Relaxed structures from a DFT study of the aqueous equilibrium [Ru(C2H8N2)(H2O)4]³⁺ + C2H8N2 ⇌ [Ru(C2H8N2)2(H2O)2]³⁺ + 2 H2O; ligand, in any protonation state: ethylenediamine

They can include metastable forms and fragments. Learned potentials proposed many of the starting structures.

A dissolved species (4 C, 20 H, 4 N, 2 O and 1 Ru atoms, charge +3, doublet), relaxed in B3LYP-D4 in a continuum of water:
31
pbc="F F F"
Ru -0.497 0.149 0.135
N 0.372 -1.528 -0.722
C 0.582 -1.318 -2.185
C -0.617 -0.571 -2.734
N -0.83 0.644 -1.9
H -0.274 -2.314 -0.575
H 1.252 -1.811 -0.277
H 1.499 -0.722 -2.304
H 0.722 -2.282 -2.693
H -0.466 -0.304 -3.789
H -1.523 -1.19 -2.657
H -0.183 1.384 -2.191
H -1.77 1.019 -2.062
N 1.384 1.011 0.269
C 1.796 1.121 1.699
C 1.396 -0.163 2.398
N -0.051 -0.393 2.134
H 1.37 1.942 -0.164
H 2.087 0.481 -0.259
H 1.266 1.98 2.133
H 2.878 1.301 1.77
H 1.953 -1.017 1.983
H 1.595 -0.107 3.477
H -0.294 -1.37 2.33
H -0.617 0.167 2.78
O -2.34 -0.843 0.173
O -1.337 1.955 0.8
H -2.978 -0.6 0.866
H -2.843 -1.02 -0.64
H -2.222 2.186 0.468
H -1.307 2.212 1.738

A dissolved species (4 C, 22 H, 4 N, 3 O and 1 Ru atoms, charge +3, doublet), relaxed in B3LYP-D4 in a continuum of water:
34
pbc="F F F"
Ru -0.242 0.054 -0.435
N -0.025 -0.337 3.145
C 1.071 0.674 3.14
C 0.938 1.728 2.055
N 1.174 1.225 0.677
H -0.95 0.11 3.174
H 0.009 -0.945 2.279
H 2.018 0.124 3.043
H 1.061 1.176 4.116
H 1.69 2.5 2.28
H -0.047 2.213 2.096
H 1.352 2.042 0.084
H 2.063 0.711 0.675
N -1.505 -1.112 -1.668
C -0.806 -1.388 -2.951
C 0.647 -1.683 -2.638
N 1.179 -0.563 -1.811
H -2.409 -0.666 -1.849
H -1.721 -1.994 -1.191
H -1.274 -2.228 -3.486
H -0.889 -0.488 -3.579
H 0.734 -2.604 -2.043
H 1.242 -1.801 -3.555
H 1.421 0.232 -2.414
H 2.055 -0.846 -1.361
O -0.61 1.765 -1.619
O 0.136 -1.45 0.725
O -1.829 0.673 0.891
H 0.05 -0.945 3.969
H -1.015 1.679 -2.499
H -1.009 2.543 -1.195
H 0.162 -2.325 0.305
H -2.699 0.291 0.687
H -1.973 1.633 0.952

A dissolved species (4 C, 20 H, 4 N, 2 O and 1 Ru atoms, charge +3, doublet), relaxed in B3LYP-D4 in a continuum of water:
31
pbc="F F F"
Ru 0.013 0.309 -0.434
N -1.364 -0.972 0.443
C -2.134 -0.272 1.513
C -2.412 1.143 1.048
N -1.122 1.754 0.63
H -0.952 -1.835 0.814
H -2.004 -1.273 -0.302
H -1.511 -0.268 2.419
H -3.064 -0.816 1.729
H -3.078 1.137 0.172
H -2.89 1.733 1.844
H -0.602 2.07 1.456
H -1.298 2.597 0.073
N 1.142 -1.201 -1.409
C 2.397 -1.435 -0.645
C 2.06 -1.407 0.832
N 1.312 -0.148 1.118
H 0.598 -2.069 -1.461
H 1.363 -0.954 -2.379
H 3.096 -0.624 -0.895
H 2.858 -2.392 -0.926
H 1.403 -2.249 1.097
H 2.965 -1.461 1.453
H 0.858 -0.209 2.036
H 1.973 0.636 1.193
O -1.258 0.57 -2.078
O 1.361 1.745 -1.147
H -0.847 0.695 -2.95
H -2.026 1.166 -2.032
H 0.999 2.539 -1.576
H 2.163 1.491 -1.635

A dissolved species (4 C, 22 H, 4 N, 3 O and 1 Ru atoms, charge +3, doublet), relaxed in B3LYP-D4 in a continuum of water:
34
pbc="F F F"
Ru -0.037 0.427 0.388
N 1.941 -1.87 -1.677
C 1.077 -1.461 -2.82
C 0.606 -0.019 -2.757
N -0.425 0.247 -1.721
H 2.293 -2.825 -1.816
H 1.407 -1.845 -0.76
H 1.661 -1.598 -3.74
H 0.224 -2.154 -2.847
H 1.453 0.666 -2.608
H 0.177 0.211 -3.744
H -0.873 1.136 -1.965
H -1.17 -0.45 -1.832
N 0.135 0.618 2.483
C -1.088 0.069 3.127
C -2.283 0.466 2.282
N -2.018 0.045 0.877
H 0.968 0.151 2.853
H 0.242 1.61 2.721
H -1.193 0.437 4.158
H -0.987 -1.026 3.157
H -3.209 0.006 2.656
H -2.41 1.559 2.283
H -2.199 -0.96 0.776
H -2.678 0.51 0.245
O 2.044 0.94 0.124
O 0.436 -1.447 0.479
O -0.432 2.497 0.267
H 2.761 -1.256 -1.586
H 2.377 1.128 -0.768
H 2.657 0.285 0.5
H 0.005 -1.974 1.17
H -0.211 2.996 -0.537
H -1.246 2.882 0.632

A dissolved species (4 C, 22 H, 4 N, 3 O and 1 Ru atoms, charge +3, doublet), relaxed in B3LYP-D4 in a continuum of water:
34
pbc="F F F"
Ru 0.152 -0.345 0.82
N 2.157 -0.561 1.45
C 3.062 -0.516 0.271
C 2.389 -1.267 -0.86
N 1.023 -0.7 -1.039
H 2.25 -1.462 1.931
H 2.427 0.152 2.135
H 4.043 -0.952 0.51
H 3.207 0.539 -0.001
H 2.966 -1.189 -1.793
H 2.279 -2.332 -0.606
H 0.465 -1.323 -1.63
H 1.091 0.184 -1.553
N -1.888 -0.277 0.177
C -2.336 0.154 -1.174
C -2.381 1.659 -1.374
N -1.046 2.272 -1.629
H -2.421 0.252 0.878
H -2.202 -1.246 0.299
H -3.362 -0.213 -1.328
H -1.702 -0.327 -1.933
H -3.013 1.884 -2.242
H -2.81 2.162 -0.496
H -0.619 1.894 -2.485
H -1.126 3.288 -1.753
O -0.072 -2.42 1.154
O -0.66 -0.019 2.798
O 0.422 1.558 0.542
H 0.097 -3.061 0.444
H -0.018 2.073 1.24
H 0.001 -0.017 3.51
H -1.154 0.812 2.908
H -0.84 -2.741 1.656
H -0.381 2.086 -0.824

A dissolved species (4 C, 24 H, 4 N, 4 O and 1 Ru atoms, charge +3, doublet), relaxed in B3LYP-D4 in a continuum of water:
37
pbc="F F F"
Ru -0.011 -0.439 -0.952
N -0.31 2.585 0.998
C -0.136 3.364 -0.259
C 0.751 2.684 -1.286
N 0.154 1.478 -1.914
H 0.594 2.368 1.436
H -0.859 3.12 1.681
H 0.31 4.332 0.005
H -1.141 3.547 -0.668
H 0.949 3.431 -2.07
H 1.725 2.419 -0.848
H -0.787 1.729 -2.24
H 0.681 1.301 -2.775
N -0.18 -2.414 -0.113
C -0.754 -2.712 1.224
C 0.161 -2.381 2.39
N 0.353 -0.921 2.613
H -0.729 -2.947 -0.795
H 0.754 -2.836 -0.155
H -0.96 -3.791 1.288
H -1.721 -2.198 1.326
H 1.158 -2.82 2.242
H -0.27 -2.806 3.306
H 0.921 -0.755 3.452
H -0.544 -0.439 2.753
O 1.417 -1.19 -2.364
O 1.435 -0.128 0.34
O -1.466 -1.011 -2.419
O -1.432 0.35 0.149
H 1.787 -2.077 -2.219
H 2.181 -0.614 -2.541
H 1.929 0.695 0.214
H 0.849 -0.475 1.775
H -1.839 -0.32 -2.993
H -2.229 -1.515 -2.088
H -1.92 -0.278 0.702
H -0.82 1.663 0.803

A dissolved species (4 C, 22 H, 4 N, 3 O and 1 Ru atoms, charge +3, doublet), relaxed in B3LYP-D4 in a continuum of water:
34
pbc="F F F"
Ru 0.788 0.154 -0.378
N 1.643 2.064 -0.084
C 1.062 2.688 1.135
C 0.88 1.603 2.178
N 0.103 0.496 1.556
H 2.656 1.953 0.027
H 1.513 2.677 -0.894
H 1.707 3.496 1.51
H 0.089 3.12 0.859
H 0.364 1.988 3.07
H 1.854 1.197 2.488
H -0.888 0.757 1.519
H 0.148 -0.338 2.151
N 0.074 -1.86 -0.531
C -1.308 -2.235 -0.931
C -2.381 -1.804 0.063
N -2.973 -0.475 -0.271
H 0.271 -2.309 0.371
H 0.71 -2.318 -1.192
H -1.508 -1.82 -1.93
H -1.348 -3.331 -1.018
H -3.201 -2.532 0.067
H -1.976 -1.741 1.082
H -3.57 -0.536 -1.106
H -3.558 -0.123 0.496
O 1.555 -0.15 -2.377
O -0.83 0.985 -1.054
O 2.596 -0.669 0.343
H 0.872 -0.354 -3.04
H 2.05 0.601 -2.744
H -0.916 0.835 -2.011
H -2.213 0.232 -0.483
H 3.011 -1.392 -0.157
H 2.722 -0.861 1.287

A dissolved species (4 C, 22 H, 4 N, 3 O and 1 Ru atoms, charge +3, doublet), relaxed in B3LYP-D4 in a continuum of water:
34
pbc="F F F"
Ru 0.358 -0.027 -0.406
N -2.17 2.022 0.965
C -1.564 1.948 2.33
C -0.598 0.789 2.505
N 0.55 0.812 1.562
H -3.062 2.528 0.981
H -1.548 2.502 0.297
H -2.384 1.826 3.049
H -1.071 2.911 2.525
H -0.221 0.85 3.537
H -1.116 -0.172 2.394
H 1.317 0.29 1.998
H 0.905 1.772 1.487
N 0.323 -0.926 -2.319
C 0.286 -2.406 -2.174
C 1.178 -2.784 -1.008
N 0.759 -1.976 0.171
H -0.468 -0.606 -2.886
H 1.166 -0.647 -2.834
H 0.61 -2.904 -3.1
H -0.755 -2.696 -1.969
H 2.227 -2.536 -1.226
H 1.112 -3.859 -0.784
H -0.085 -2.383 0.59
H 1.479 -2.024 0.9
O -1.555 -0.281 -0.23
O 2.432 0.336 -0.575
O -0.036 2.007 -1.062
H -2.305 1.066 0.551
H -1.886 -1.163 -0.467
H 2.974 -0.223 -1.157
H 2.729 1.253 -0.702
H 0.719 2.612 -0.95
H -0.299 2.09 -1.994

A dissolved species with 12 outer waters (4 C, 44 H, 4 N, 14 O and 1 Ru atoms, charge +3, doublet), relaxed in B3LYP-D4 in a continuum of water:
67
pbc="F F F"
Ru 0.053 -0.728 0.359
N -1.746 -1.717 0.734
C -2.559 -0.968 1.732
C -2.391 0.516 1.468
N -0.94 0.822 1.42
H -1.632 -2.69 1.034
H -2.256 -1.768 -0.159
H -2.186 -1.228 2.731
H -3.616 -1.266 1.666
H -2.826 0.781 0.495
H -2.896 1.109 2.245
H -0.56 0.905 2.375
H -0.796 1.737 0.985
N 0.979 -2.363 -0.631
C 1.903 -3.046 0.307
C 1.251 -3.088 1.675
N 0.812 -1.711 2.031
H 0.256 -3.024 -0.96
H 1.49 -2.072 -1.468
H 2.836 -2.465 0.35
H 2.144 -4.061 -0.042
H 0.36 -3.733 1.66
H 1.943 -3.477 2.436
H 0.187 -1.738 2.852
H 1.626 -1.167 2.347
O -0.668 0.076 -1.437
O 1.8 0.401 0.149
H 0.027 0.066 -2.159
H -1.027 1.014 -1.399
H 1.629 1.344 -0.147
H 2.493 0.036 -0.481
O -1.219 -4.092 -1.632
H -0.997 -4.59 -2.433
H -1.762 -3.333 -1.945
O 1.261 0.112 -3.276
H 1.408 1.079 -3.453
H 1.065 -0.294 -4.134
O -1.341 2.619 -1.378
H -2.036 2.976 -0.771
H -0.472 2.899 -1.01
O 0.424 1.033 4.067
H 0.441 1.802 4.656
H 1.331 0.961 3.682
O 3.41 -0.538 -1.708
H 4.197 -0.01 -1.91
H 2.76 -0.337 -2.425
O 1.329 2.861 -0.719
H 1.57 2.917 -1.678
H 1.793 3.59 -0.279
O -2.628 -1.773 -2.179
H -3.269 -1.571 -2.877
H -2.002 -1.019 -2.151
O 2.787 0.576 2.768
H 3.63 1.02 2.94
H 2.615 0.676 1.808
O -3.292 3.659 0.244
H -3.946 2.982 0.477
H -2.935 3.951 1.098
O -0.576 -1.45 4.679
H -0.034 -1.868 5.364
H -0.215 -0.536 4.593
O -0.93 3.643 -3.891
H -1.411 3.127 -4.556
H -1.229 3.287 -3.019
O 1.591 2.782 -3.427
H 2.274 3.202 -3.971
H 0.719 3.157 -3.723
